Relaxed point defects in PdSeO3 (C2/m)

Each is one defect in a periodic cell, named by the atoms that it adds and removes. Nearby atoms may have rearranged, and its site needn't be the most stable one. Unless it was free, the lattice is the bulk crystal's, which may come from another functional.

One interstitial C atom (CO30Pd10Se10, charge +1, atomic moments summing to 0.8 μB), loosely relaxed in r2SCAN+rVV10:
51
Lattice="-6.4822 -3.5408 6.2665 -6.6813 -3.5408 -6.1984 3.1913 -7.0816 -6.2495" pbc="T T T"
O -2.716 -9.234 -10.575
Se -3.602 -10.63 -10.175
Se -6.641 -10.662 -8.383
Se -3.572 -6.921 -8.418
O -4.567 -8.236 -8.075
O -1.002 -9.264 -8.039
O -7.473 -12.037 -7.866
O -5.311 -10.628 -7.134
O -2.309 -7.067 -7.123
Pd -1.789 -8.83 -6.251
Pd -4.861 -8.872 -6.246
Pd -8.341 -12.378 -6.082
Pd -8.349 -8.848 -6.146
Pd -5.071 -5.276 -6.076
O 2.006 -7.112 -5.41
O -7.882 -10.601 -5.28
O -4.561 -7.086 -5.31
O -2.509 -5.628 -4.451
O -5.268 -9.563 -4.418
O -9.15 -8.412 -4.358
O -2.407 -8.358 -4.397
O 0.799 -5 -4.446
O -5.83 -4.896 -4.272
C -5.683 -10.708 -4.185
Se -3.352 -7.017 -3.979
Se -7.52 -10.653 -3.537
Se -6.425 -7.185 -2.252
Se -3.262 -3.544 -2.21
O -7.419 -5.852 -1.937
O -4.125 -9.276 -1.797
O -7.31 -8.558 -1.777
O -4.187 -4.896 -1.813
O -0.865 -5.771 -1.732
O -10.793 -9.049 -1.633
O -5.314 -7.105 -0.847
O -2.109 -3.552 -0.836
O -12.022 -7.057 -0.623
Pd -7.952 -5.322 -0.103
Pd -8.189 -8.859 0
Pd -4.898 -8.884 0.011
Pd -4.899 -5.33 0.014
Pd -1.645 -1.781 -0.002
O -7.622 -7.095 0.794
O -4.522 -3.522 0.842
O -8.518 -4.769 1.735
O -2.453 -2.145 1.796
O -5.548 -5.82 1.858
Se -6.542 -7.147 2.227
Se -3.376 -3.487 2.228
Se -6.369 -3.555 4.114
O -7.307 -4.919 4.473

One interstitial C atom (CO30Pd10Se10, charge +3, atomic moments summing to 0.8 μB), loosely relaxed in r2SCAN+rVV10:
51
Lattice="-6.4822 -3.5408 6.2665 -6.6813 -3.5408 -6.1984 3.1913 -7.0816 -6.2495" pbc="T T T"
O -2.648 -9.275 -10.466
Se -6.589 -10.706 -8.404
Se -3.603 -7.219 -8.37
O -1.017 -9.228 -7.968
O -7.664 -12.045 -7.881
O -4.518 -8.566 -7.882
O -2.397 -7.163 -7.049
O -5.646 -10.756 -6.915
Pd -1.818 -5.409 -6.26
Pd -1.852 -8.889 -6.181
Pd -5.094 -5.354 -6.179
Pd -5.229 -8.936 -6.056
Pd -8.28 -12.387 -5.952
O 2.263 -7.15 -5.644
O -7.929 -10.554 -5.304
O -4.76 -7.138 -5.32
O 0.845 -5.187 -4.622
O -9.005 -8.404 -4.532
O -2.646 -5.726 -4.469
O -2.64 -8.46 -4.366
O -5.739 -4.909 -4.331
O -5.923 -9.27 -4.167
Se -3.554 -7.054 -3.984
Se -6.763 -3.607 -4.006
Se -7.271 -10.2 -3.728
Se -2.417 -9.903 -2.268
Se -6.567 -7.164 -2.193
Se -3.441 -3.555 -2.243
O -3.867 -9.164 -1.909
O -0.852 -5.816 -1.946
O -7.64 -5.894 -1.811
O -4.314 -4.902 -1.759
O -10.955 -9.354 -1.742
O -7.376 -8.596 -1.742
O -2.085 -3.565 -1.007
O -5.407 -7.124 -0.832
O -11.775 -7.028 -0.698
Pd -1.649 -5.321 -0.15
Pd -4.775 -8.914 -0.124
Pd -1.588 -1.824 -0.129
Pd -8.136 -5.452 0.03
Pd -4.957 -5.377 0.058
O -7.718 -7.229 0.843
O -4.514 -3.575 0.902
O -2.376 -2.116 1.659
O -5.633 -5.952 1.859
O -8.385 -4.887 2.056
Se -3.218 -3.513 2.123
Se -6.503 -7.381 2.17
C -7.821 -4.92 3.074
O -7.363 -4.871 4.144

One interstitial C atom (CO30Pd10Se10, charge +2), loosely relaxed in HSE06:
51
Lattice="-6.4822 -3.5408 6.2665 -6.6813 -3.5408 -6.1984 3.1913 -7.0816 -6.2495" pbc="T T T"
Se -3.432 -10.522 -10.193
Se -3.491 -7.048 -8.473
Se -6.601 -10.559 -8.386
O -4.47 -8.325 -8.021
O -7.514 -11.873 -7.898
O -2.207 -7.26 -7.256
O -5.435 -10.537 -7.068
Pd -1.848 -8.995 -6.277
Pd -5.017 -8.775 -6.185
Pd -8.19 -8.722 -6.164
Pd -8.213 -12.271 -6.064
Pd -4.91 -5.207 -6.103
O -7.659 -10.497 -5.256
O -4.47 -7.016 -5.341
O 2.095 -7.013 -5.348
O -2.206 -5.887 -4.587
O -2.547 -8.53 -4.457
O -8.964 -8.266 -4.397
O 0.744 -4.769 -4.391
O -9.079 -12.659 -4.322
O -5.647 -9.238 -4.29
O -5.619 -4.736 -4.303
Se -0.666 -4.016 -4.08
Se -3.284 -7.101 -4.043
Se -6.731 -10.372 -3.831
Se -6.48 -7.224 -2.338
O -7.715 -6.117 -2.198
Se -3.296 -3.731 -2.055
O -7.252 -8.709 -1.999
O -0.812 -5.637 -1.794
O -4.361 -2.475 -1.805
O -10.697 -9.179 -1.668
O -4.095 -9.228 -1.645
O -0.62 -1.319 -1.599
O -4.005 -5.15 -1.483
O -5.63 -7.095 -0.773
O -2.11 -3.461 -0.779
O -11.844 -6.95 -0.594
Pd -7.992 -5.339 -0.283
Pd -8.12 -9.076 -0.216
Pd -4.946 -8.814 0.077
Pd -5.143 -5.345 0.115
Pd -1.631 -1.681 0.06
O -7.857 -7.289 0.665
O -4.56 -3.627 0.897
C -7.705 -4.971 1.507
O -2.666 -2.027 1.713
O -6.521 -5.415 1.821
Se -3.329 -3.471 2.207
O -8.575 -4.783 2.403
Se -6.29 -3.462 4.249

One interstitial C atom (CO30Pd10Se10, charge +1, atomic moments summing to 0.8 μB), loosely relaxed in HSE06:
51
Lattice="-6.4822 -3.5408 6.2665 -6.6813 -3.5408 -6.1984 3.1913 -7.0816 -6.2495" pbc="T T T"
O -2.686 -9.253 -10.573
Se -3.599 -10.622 -10.195
Se -3.591 -6.95 -8.392
Se -6.646 -10.658 -8.344
O -0.928 -9.267 -8.059
O -4.597 -8.233 -8.033
O -7.5 -12.01 -7.846
O -5.374 -10.635 -7.09
O -2.336 -7.084 -7.133
Pd -1.762 -8.84 -6.291
Pd -4.908 -8.878 -6.221
Pd -8.336 -12.379 -6.066
Pd -8.33 -8.832 -6.131
Pd -5.07 -5.277 -6.068
O 2.029 -7.091 -5.411
O -4.571 -7.098 -5.32
O -7.922 -10.594 -5.241
O -2.419 -8.371 -4.468
O -2.509 -5.672 -4.505
O 0.788 -4.969 -4.473
O -5.295 -9.588 -4.392
O -9.103 -8.364 -4.362
O -5.83 -4.872 -4.276
C -5.719 -10.727 -4.167
Se -3.349 -7.045 -4.034
Se -7.561 -10.658 -3.531
Se -6.433 -7.164 -2.223
Se -3.198 -3.552 -2.185
O -7.456 -5.874 -1.9
O -4.084 -9.273 -1.771
O -7.303 -8.549 -1.799
O -4.14 -4.872 -1.794
O -0.87 -5.779 -1.707
O -10.811 -9.094 -1.616
O -5.336 -7.098 -0.846
O -2.073 -3.54 -0.822
O -11.991 -7.053 -0.609
Pd -7.999 -5.339 -0.085
Pd -8.192 -8.876 -0.034
Pd -4.89 -8.871 0.008
Pd -4.884 -5.325 -0.002
Pd -1.621 -1.762 -0.002
O -7.635 -7.11 0.759
O -4.462 -3.523 0.803
O -5.58 -5.824 1.808
O -8.568 -4.788 1.76
O -2.444 -2.141 1.773
Se -6.565 -7.135 2.173
Se -3.365 -3.47 2.188
Se -6.331 -3.536 4.148
O -7.281 -4.876 4.492

One interstitial C atom (CO30Pd10Se10), loosely relaxed in HSE06:
51
Lattice="-6.4822 -3.5408 6.2665 -6.6813 -3.5408 -6.1984 3.1913 -7.0816 -6.2495" pbc="T T T"
O -2.741 -9.279 -10.615
Se -3.621 -10.648 -10.228
Se -6.61 -10.658 -8.369
Se -3.478 -6.931 -8.401
O -4.526 -8.196 -8.079
O -7.44 -12.015 -7.854
O -5.306 -10.613 -7.148
O -2.307 -7.066 -7.071
Pd -4.858 -8.858 -6.27
Pd -1.794 -8.844 -6.216
Pd -8.361 -12.369 -6.103
Pd -8.348 -8.871 -6.147
Pd -5.048 -5.277 -6.108
O 1.985 -7.123 -5.437
O -7.94 -10.616 -5.294
O -4.549 -7.083 -5.335
O -5.246 -9.552 -4.463
O 0.778 -4.976 -4.468
O -9.146 -8.379 -4.377
O -2.425 -8.336 -4.391
O -2.54 -5.651 -4.426
O -5.848 -4.895 -4.328
C -5.716 -10.679 -4.221
Se -3.395 -7.029 -3.993
Se -7.515 -10.641 -3.556
Se -6.44 -7.182 -2.196
Se -3.265 -3.556 -2.159
O -7.398 -5.833 -1.917
O -4.127 -9.305 -1.779
O -4.154 -4.923 -1.782
O -7.355 -8.488 -1.697
O -0.841 -5.792 -1.718
O -4.22 -2.255 -1.72
O -10.737 -9.08 -1.639
O -5.319 -7.103 -0.827
O -2.099 -3.568 -0.832
O -12.006 -7.064 -0.649
Pd -7.939 -5.294 -0.098
Pd -4.91 -8.889 0.007
Pd -8.212 -8.841 0.048
Pd -4.885 -5.339 0.022
Pd -1.648 -1.792 -0.018
O -7.635 -7.071 0.809
O -4.516 -3.532 0.85
O -8.518 -4.736 1.701
O -5.557 -5.835 1.845
O -2.463 -2.159 1.765
Se -6.554 -7.135 2.207
Se -3.376 -3.489 2.207
Se -6.362 -3.56 4.129
O -7.296 -4.91 4.479

One interstitial C atom (CO30Pd10Se10, charge +4), loosely relaxed in HSE06:
51
Lattice="-6.4822 -3.5408 6.2665 -6.6813 -3.5408 -6.1984 3.1913 -7.0816 -6.2495" pbc="T T T"
O -2.683 -9.335 -10.435
Se -6.644 -10.758 -8.416
Se -3.557 -7.292 -8.308
O -0.923 -9.262 -7.961
O -7.796 -12.076 -7.834
O -4.448 -8.631 -7.825
O -5.738 -10.756 -6.955
O -2.322 -7.207 -7.044
Pd -1.71 -8.905 -6.166
Pd -5.079 -5.392 -6.179
Pd -5.255 -8.932 -6.068
Pd -8.339 -12.419 -5.884
O 2.165 -7.171 -5.591
O -4.671 -7.177 -5.364
O -7.941 -10.55 -5.331
O -2.588 -5.758 -4.559
O 0.776 -5.141 -4.631
O -8.797 -8.476 -4.526
O -2.52 -8.455 -4.385
O -5.771 -4.938 -4.365
O -6.092 -9.181 -4.206
Se -3.47 -7.078 -4.056
Se -6.791 -3.664 -4.011
Se -7.541 -9.839 -3.808
Se -2.37 -9.87 -2.187
Se -6.49 -7.068 -2.161
Se -3.393 -3.599 -2.229
O -0.92 -5.891 -2.033
O -3.819 -9.16 -1.877
O -7.41 -8.479 -1.86
O -7.556 -5.82 -1.764
O -10.899 -9.432 -1.707
O -4.255 -4.916 -1.703
O -2.033 -3.581 -1.033
O -5.418 -7.122 -0.78
O -11.84 -7.052 -0.621
Pd -1.609 -5.346 -0.24
Pd -8.274 -8.939 -0.07
Pd -4.8 -8.917 -0.097
Pd -1.584 -1.84 -0.124
Pd -8.206 -5.428 0.029
Pd -4.915 -5.391 0.101
O -7.731 -7.197 0.772
O -4.286 -3.626 0.938
O -2.194 -2.257 1.727
O -5.678 -5.937 1.851
Se -6.574 -7.337 2.121
O -8.614 -4.814 2.067
Se -3.11 -3.559 2.187
C -8.053 -4.792 3.082
O -7.525 -4.771 4.116

One interstitial C atom (CO30Pd10Se10, charge +3, atomic moments summing to 0.8 μB), loosely relaxed in HSE06:
51
Lattice="-6.4822 -3.5408 6.2665 -6.6813 -3.5408 -6.1984 3.1913 -7.0816 -6.2495" pbc="T T T"
O -2.659 -9.316 -10.443
Se -6.621 -10.721 -8.403
Se -3.583 -7.225 -8.346
O -1.018 -9.242 -7.948
O -4.514 -8.549 -7.878
O -7.744 -12.059 -7.848
O -5.673 -10.775 -6.96
O -2.401 -7.17 -7.038
Pd -1.813 -5.415 -6.269
Pd -1.847 -8.884 -6.175
Pd -5.094 -5.372 -6.185
Pd -5.23 -8.942 -6.079
Pd -8.311 -12.384 -5.905
O 2.219 -7.146 -5.617
O -4.729 -7.16 -5.353
O -7.965 -10.545 -5.295
O -8.988 -8.357 -4.552
O 0.808 -5.166 -4.638
O -2.667 -5.744 -4.503
O -2.604 -8.435 -4.363
O -5.761 -4.92 -4.357
O -5.922 -9.314 -4.202
Se -3.558 -7.07 -4.022
Se -6.778 -3.638 -4.022
Se -7.282 -10.185 -3.741
Se -2.337 -9.845 -2.192
Se -6.541 -7.185 -2.16
Se -3.431 -3.548 -2.208
O -3.782 -9.132 -1.871
O -0.898 -5.875 -1.939
O -7.63 -5.934 -1.8
O -10.933 -9.376 -1.725
O -7.344 -8.598 -1.727
O -4.304 -4.881 -1.738
O -2.101 -3.555 -0.995
O -5.393 -7.116 -0.822
O -11.786 -7.029 -0.635
Pd -4.762 -8.898 -0.107
Pd -1.661 -5.315 -0.146
Pd -1.594 -1.805 -0.145
Pd -8.149 -5.46 0.011
Pd -4.955 -5.373 0.061
O -7.705 -7.226 0.8
O -4.499 -3.574 0.893
O -2.389 -2.113 1.62
O -5.656 -5.966 1.843
O -8.348 -4.864 2.045
Se -6.537 -7.371 2.13
Se -3.221 -3.499 2.087
C -7.795 -4.873 3.063
O -7.323 -4.846 4.127

One interstitial Cu atom (CuO30Pd10Se10, charge +1), loosely relaxed in r2SCAN+rVV10:
51
Lattice="-6.4822 -3.5408 6.2665 -6.6813 -3.5408 -6.1984 3.1913 -7.0816 -6.2495" pbc="T T T"
O -2.592 -9.268 -10.595
Se -3.5 -10.636 -10.184
Se -6.704 -10.617 -8.421
Se -3.382 -7.093 -8.434
O -0.973 -9.297 -8.062
O -7.603 -11.979 -7.97
O -4.288 -8.458 -8.005
O -5.499 -10.609 -7.083
O -2.182 -7.128 -7.09
Pd -1.759 -8.908 -6.259
Pd -5.081 -8.828 -6.205
Pd -1.735 -5.37 -6.229
Pd -4.998 -5.307 -6.155
Pd -8.295 -12.406 -6.126
Pd -8.328 -8.876 -6.145
O -4.543 -7.086 -5.361
O 2.009 -7.108 -5.356
O -7.778 -10.65 -5.296
Cu -3.547 -10.588 -4.617
O -5.309 -11.593 -4.409
O -5.961 -9.059 -4.368
O -2.627 -8.606 -4.443
O -2.381 -5.887 -4.385
O 0.759 -4.907 -4.405
O -9.114 -8.452 -4.345
O -5.765 -4.912 -4.344
Se -3.421 -7.146 -3.976
Se -6.641 -10.54 -3.941
Se -6.604 -7.138 -2.205
Se -3.253 -3.596 -2.171
O -4.237 -9.352 -1.757
O -7.482 -8.521 -1.787
O -7.607 -5.824 -1.827
O -0.91 -5.708 -1.768
O -4.176 -4.961 -1.79
O -10.751 -9.265 -1.717
O -0.817 -1.466 -1.709
O -5.455 -7.131 -0.821
O -11.952 -7.082 -0.688
O -2.19 -3.576 -0.731
Pd -4.964 -5.37 0.01
Pd -8.207 -5.304 -0.005
Pd -4.97 -8.891 0.054
Pd -1.666 -1.804 0.073
O -7.826 -7.098 0.885
O -4.618 -3.599 0.909
O -5.757 -5.733 1.835
O -2.533 -2.174 1.839
Se -6.672 -7.113 2.26
Se -3.353 -3.57 2.292
Se -6.449 -3.606 4.146

One interstitial Cu atom (CuO30Pd10Se10, charge +3), loosely relaxed in r2SCAN+rVV10:
51
Lattice="-6.4822 -3.5408 6.2665 -6.6813 -3.5408 -6.1984 3.1913 -7.0816 -6.2495" pbc="T T T"
O -2.551 -9.217 -10.604
Se -3.582 -10.543 -10.265
Se -6.61 -10.712 -8.388
Se -3.606 -7.207 -8.259
O -7.637 -12.036 -8.026
O -0.852 -9.142 -8.018
O -4.453 -8.582 -7.753
O -4.544 -5.866 -7.839
O -2.375 -7.102 -6.98
O -5.753 -10.681 -6.819
Pd -8.334 -12.39 -6.18
Pd -1.744 -8.863 -6.248
Pd -1.852 -5.327 -6.149
Pd -5.289 -8.917 -5.965
Pd -5.125 -5.423 -5.977
O 2.268 -7.025 -5.65
O -8.125 -10.533 -5.489
O -4.825 -7.186 -5.084
O 0.942 -4.916 -4.694
O -8.782 -8.258 -4.554
O -2.63 -8.587 -4.475
O -2.61 -5.813 -4.38
O -6.074 -11.864 -4.187
O -5.847 -4.861 -4.196
O -6.087 -9.379 -4.115
Se -7.338 -10.617 -3.954
Se -3.423 -7.198 -3.886
Cu -4.965 -10.633 -3.1
Se -3.231 -3.446 -2.338
Se -6.727 -7.034 -2.133
O -3.868 -9.396 -2.016
O -0.858 -5.776 -2.002
O -4.035 -4.839 -1.852
O -7.518 -8.457 -1.654
O -7.607 -5.709 -1.537
O -1.843 -3.441 -1.126
O -5.317 -7.057 -0.995
O -11.722 -7.165 -0.62
Pd -1.389 -1.704 -0.254
Pd -4.75 -8.829 -0.22
Pd -1.551 -5.197 -0.217
Pd -4.812 -5.311 -0.088
Pd -8.399 -5.343 0.257
O -4.293 -3.537 0.736
O -7.83 -7.12 1.021
O -2.265 -2.008 1.52
O -5.642 -5.711 1.682
Se -3.084 -3.399 2.031
Se -6.427 -7.136 2.164
Se -5.79 -3.559 4.025
O -7.041 -4.801 4.171

One interstitial Cu atom (CuO30Pd10Se10, charge -1), loosely relaxed in r2SCAN+rVV10:
51
Lattice="-6.4822 -3.5408 6.2665 -6.6813 -3.5408 -6.1984 3.1913 -7.0816 -6.2495" pbc="T T T"
O -2.57 -9.192 -10.573
Se -3.463 -10.558 -10.142
Se -6.79 -10.533 -8.474
Se -3.457 -7.056 -8.498
O -4.428 -8.388 -8.138
O -5.592 -10.685 -7.149
O -2.296 -7.159 -7.11
Pd -5.009 -8.916 -6.274
Pd -8.356 -12.284 -6.169
Pd -1.829 -8.918 -6.235
Pd -1.732 -5.438 -6.211
Pd -5.023 -5.287 -6.16
Pd -8.247 -8.734 -6.097
O -4.571 -7.104 -5.357
O -7.785 -10.523 -5.285
O 2.026 -7.004 -5.305
O -5.324 -9.68 -4.368
O -2.602 -8.564 -4.393
O 0.919 -4.693 -4.354
O -8.966 -8.282 -4.259
O -2.378 -5.886 -4.344
O -5.726 -4.833 -4.311
Se -3.448 -7.143 -3.965
Se -6.657 -10.714 -3.909
Se -6.605 -7.165 -2.22
Se -3.225 -3.576 -2.155
Se -3.263 -10.58 -2.122
O -1.138 -8.279 -1.869
O -7.62 -5.863 -1.872
O -10.853 -9.241 -1.775
O -7.456 -8.56 -1.785
O -0.914 -5.584 -1.763
O -4.257 -2.28 -1.815
O -4.235 -9.248 -1.748
O -4.051 -4.991 -1.733
O -5.466 -7.069 -0.82
O -11.995 -7.024 -0.683
O -2.153 -3.451 -0.717
Pd -8.39 -5.424 -0.018
Pd -4.952 -5.323 0.041
Pd -4.936 -8.787 0.079
Pd -1.675 -1.671 0.073
O -7.795 -7.177 0.878
O -4.511 -3.568 0.948
Cu -6.868 -3.724 1.56
O -5.925 -5.558 1.814
O -9.176 -5.114 1.893
O -2.524 -2.031 1.861
Se -6.702 -7.046 2.272
Se -3.304 -3.452 2.328
O -7.375 -4.873 4.514

One interstitial Cu atom (CuO30Pd10Se10, atomic moments summing to 1 μB), loosely relaxed in r2SCAN+rVV10:
51
Lattice="-6.4822 -3.5408 6.2665 -6.6813 -3.5408 -6.1984 3.1913 -7.0816 -6.2495" pbc="T T T"
O -2.582 -9.193 -10.587
Se -3.471 -10.563 -10.152
Se -6.782 -10.542 -8.458
Se -3.448 -7.051 -8.481
O -4.412 -8.387 -8.119
O -5.578 -10.681 -7.14
O -2.277 -7.152 -7.108
Pd -5.021 -8.911 -6.272
Pd -8.354 -12.297 -6.163
Pd -1.821 -8.911 -6.243
Pd -1.731 -5.428 -6.221
Pd -5.025 -5.287 -6.157
Pd -8.255 -8.742 -6.102
O -4.59 -7.102 -5.361
O -7.797 -10.528 -5.295
O 2.017 -7.008 -5.311
O -5.339 -9.686 -4.381
O -2.616 -8.561 -4.417
O -2.403 -5.869 -4.373
O 0.895 -4.707 -4.362
O -8.994 -8.3 -4.281
O -5.746 -4.843 -4.327
Se -3.455 -7.136 -3.983
Se -6.673 -10.725 -3.925
Se -6.587 -7.15 -2.207
Se -3.261 -10.58 -2.11
Se -3.223 -3.576 -2.146
O -10.822 -9.226 -1.751
O -7.434 -8.549 -1.774
O -1.109 -8.302 -1.846
O -7.588 -5.84 -1.85
O -0.899 -5.59 -1.751
O -4.24 -2.267 -1.804
O -4.212 -9.236 -1.731
O -4.048 -4.991 -1.721
O -5.449 -7.068 -0.809
O -11.982 -7.028 -0.678
O -2.148 -3.458 -0.711
Pd -8.384 -5.417 -0.018
Pd -4.952 -5.32 0.038
Pd -4.932 -8.788 0.083
Pd -1.673 -1.677 0.076
O -7.799 -7.172 0.864
O -4.533 -3.563 0.933
Cu -6.877 -3.72 1.594
O -5.932 -5.555 1.799
O -2.538 -2.04 1.848
O -9.199 -5.127 1.878
Se -6.709 -7.046 2.258
Se -3.317 -3.46 2.311
O -7.365 -4.875 4.529

One interstitial Cu atom (CuO30Pd10Se10, charge +2, atomic moments summing to 1 μB), loosely relaxed in r2SCAN+rVV10:
51
Lattice="-6.4822 -3.5408 6.2665 -6.6813 -3.5408 -6.1984 3.1913 -7.0816 -6.2495" pbc="T T T"
O -2.568 -9.218 -10.613
Se -3.59 -10.547 -10.274
Se -6.594 -10.703 -8.383
Se -3.576 -7.207 -8.257
O -7.615 -12.03 -8.032
O -0.913 -9.164 -8.039
O -4.52 -5.872 -7.84
O -4.409 -8.588 -7.75
O -2.345 -7.094 -6.977
O -5.736 -10.671 -6.815
Pd -8.33 -12.392 -6.187
Pd -1.742 -8.861 -6.242
Pd -1.829 -5.32 -6.146
Pd -5.24 -8.921 -5.954
Pd -5.096 -5.426 -5.973
O 2.252 -7.035 -5.654
O -8.126 -10.532 -5.504
O -4.78 -7.186 -5.072
O 0.931 -4.929 -4.674
O -8.81 -8.265 -4.559
O -2.572 -8.563 -4.443
O -2.576 -5.798 -4.367
O -6.083 -11.868 -4.192
O -5.852 -4.862 -4.205
O -6.107 -9.363 -4.116
Se -7.334 -10.616 -3.971
Se -3.389 -7.183 -3.872
Cu -4.97 -10.633 -3.103
Se -3.27 -3.455 -2.351
Se -6.734 -7.029 -2.15
O -3.867 -9.39 -2.012
O -0.84 -5.766 -2.001
O -4.075 -4.847 -1.859
O -7.549 -8.437 -1.677
O -7.607 -5.701 -1.555
O -1.89 -3.441 -1.14
O -5.345 -7.066 -0.99
O -11.716 -7.169 -0.619
Pd -1.434 -1.703 -0.263
Pd -4.781 -8.841 -0.214
Pd -1.574 -5.195 -0.227
Pd -4.835 -5.319 -0.083
Pd -8.372 -5.329 0.253
O -4.321 -3.544 0.743
O -7.809 -7.108 1.021
O -2.294 -2.014 1.523
O -5.608 -5.733 1.713
Se -3.105 -3.407 2.035
Se -6.424 -7.141 2.183
Se -5.804 -3.56 4.035
O -7.029 -4.815 4.171

One interstitial Cu atom (CuO30Pd10Se10, charge +1), loosely relaxed in HSE06:
51
Lattice="-6.4822 -3.5408 6.2665 -6.6813 -3.5408 -6.1984 3.1913 -7.0816 -6.2495" pbc="T T T"
O -2.592 -9.285 -10.612
Se -3.505 -10.636 -10.218
Se -6.695 -10.62 -8.387
Se -3.362 -7.093 -8.403
O -4.274 -8.442 -7.994
O -7.6 -11.961 -7.949
O -5.507 -10.607 -7.071
O -2.193 -7.134 -7.067
Pd -1.758 -8.911 -6.254
Pd -5.081 -8.816 -6.223
Pd -1.737 -5.37 -6.229
Pd -5.007 -5.308 -6.164
Pd -8.3 -12.398 -6.126
Pd -8.329 -8.876 -6.143
O -4.552 -7.081 -5.387
O 2.022 -7.105 -5.366
O -7.768 -10.65 -5.309
Cu -3.539 -10.6 -4.589
O -2.631 -8.574 -4.469
O -5.384 -11.614 -4.422
O -5.942 -9.078 -4.407
O -9.126 -8.44 -4.365
O -2.414 -5.896 -4.411
O -5.773 -4.895 -4.37
O 0.743 -4.892 -4.421
Se -6.642 -10.535 -3.975
Se -3.445 -7.146 -4.018
Se -6.596 -7.144 -2.168
Se -3.243 -3.599 -2.132
O -7.467 -8.517 -1.765
O -7.599 -5.847 -1.807
O -4.171 -4.944 -1.766
O -4.151 -2.234 -1.783
O -4.218 -9.353 -1.721
O -10.737 -9.284 -1.702
O -0.899 -5.724 -1.748
O -0.82 -1.434 -1.677
O -5.461 -7.127 -0.806
O -11.976 -7.077 -0.688
O -2.169 -3.577 -0.731
Pd -4.964 -5.372 0.012
Pd -8.204 -5.298 -0.006
Pd -4.97 -8.884 0.064
Pd -1.668 -1.805 0.082
O -7.811 -7.095 0.861
O -4.566 -3.6 0.89
O -5.762 -5.756 1.809
O -2.529 -2.198 1.832
Se -6.685 -7.109 2.225
Se -3.372 -3.576 2.251
Se -6.447 -3.597 4.193

One interstitial Cu atom (CuO30Pd10Se10, atomic moments summing to 1 μB), relaxed in HSE06:
51
Lattice="-6.4822 -3.5408 6.2665 -6.6813 -3.5408 -6.1984 3.1913 -7.0816 -6.2495" pbc="T T T"
O -2.573 -9.225 -10.613
Se -3.463 -10.581 -10.191
Se -6.788 -10.488 -8.441
Se -3.422 -7.023 -8.433
O -4.432 -8.308 -8.075
O -5.57 -10.559 -7.208
O -2.282 -7.151 -7.087
Pd -5.069 -8.862 -6.29
Pd -1.823 -8.917 -6.253
Pd -8.331 -12.304 -6.156
Pd -1.711 -5.444 -6.193
Pd -5.011 -5.275 -6.157
Pd -8.308 -8.745 -6.111
O -4.615 -7.106 -5.378
O -7.824 -10.53 -5.327
O 2.046 -7.03 -5.323
O -2.662 -8.58 -4.464
O -5.433 -9.636 -4.447
O -2.459 -5.914 -4.396
O -5.741 -4.845 -4.36
O 0.938 -4.731 -4.359
O -9.043 -8.296 -4.304
Se -6.729 -10.675 -3.95
Se -3.487 -7.175 -4.019
Se -6.523 -7.193 -2.186
Se -3.233 -3.565 -2.127
O -7.481 -5.876 -1.935
O -1.056 -8.27 -1.799
O -0.964 -5.581 -1.75
O -4.234 -2.263 -1.781
O -4.181 -9.267 -1.704
O -10.741 -9.186 -1.707
O -7.403 -8.549 -1.709
O -4.082 -4.952 -1.719
O -0.838 -1.335 -1.686
O -5.426 -7.082 -0.774
O -11.957 -7.024 -0.682
O -2.168 -3.459 -0.715
Pd -8.357 -5.392 -0.03
Pd -4.966 -5.322 0.031
Pd -4.907 -8.8 0.098
Pd -1.675 -1.694 0.087
O -7.767 -7.237 0.927
O -4.52 -3.562 0.891
Cu -6.939 -3.795 1.605
O -5.901 -5.617 1.788
O -2.568 -2.064 1.826
O -9.232 -5.056 1.963
Se -6.68 -7.089 2.245
Se -3.36 -3.464 2.264
Se -6.429 -3.515 4.181

One interstitial Cu atom (CuO30Pd10Se10, charge -1), loosely relaxed in HSE06:
51
Lattice="-6.4822 -3.5408 6.2665 -6.6813 -3.5408 -6.1984 3.1913 -7.0816 -6.2495" pbc="T T T"
O -2.593 -9.202 -10.602
Se -3.484 -10.552 -10.177
Se -3.446 -7.042 -8.468
Se -6.78 -10.529 -8.444
O -4.43 -8.345 -8.133
O -5.597 -10.683 -7.149
O -2.305 -7.162 -7.098
Pd -5.013 -8.907 -6.279
Pd -8.354 -12.273 -6.177
Pd -1.835 -8.917 -6.237
Pd -1.728 -5.446 -6.209
Pd -5.016 -5.276 -6.154
Pd -8.25 -8.736 -6.101
O -4.566 -7.081 -5.36
O -7.779 -10.517 -5.303
O 2.033 -7.012 -5.328
O -5.369 -9.679 -4.371
O -2.602 -8.532 -4.42
O -2.389 -5.888 -4.363
O 0.902 -4.703 -4.368
O -8.99 -8.278 -4.29
O -5.746 -4.807 -4.331
Se -3.45 -7.13 -3.995
Se -6.662 -10.709 -3.942
Se -6.58 -7.186 -2.193
Se -3.258 -10.577 -2.069
Se -3.219 -3.575 -2.122
O -1.128 -8.259 -1.851
O -7.585 -5.896 -1.876
O -7.449 -8.554 -1.768
O -4.247 -2.296 -1.795
O -4.214 -9.255 -1.705
O -10.832 -9.237 -1.743
O -0.909 -5.595 -1.74
O -4.047 -4.971 -1.706
O -5.468 -7.078 -0.798
O -12 -7.014 -0.686
O -2.146 -3.45 -0.714
Pd -8.387 -5.441 -0.039
Pd -4.948 -8.791 0.088
Pd -4.955 -5.333 0.052
Pd -1.682 -1.676 0.079
O -7.783 -7.196 0.872
O -4.488 -3.573 0.93
Cu -6.866 -3.737 1.577
O -5.917 -5.606 1.806
O -2.531 -2.06 1.834
O -9.183 -5.093 1.862
Se -6.71 -7.063 2.244
Se -3.325 -3.463 2.284
O -7.365 -4.851 4.558
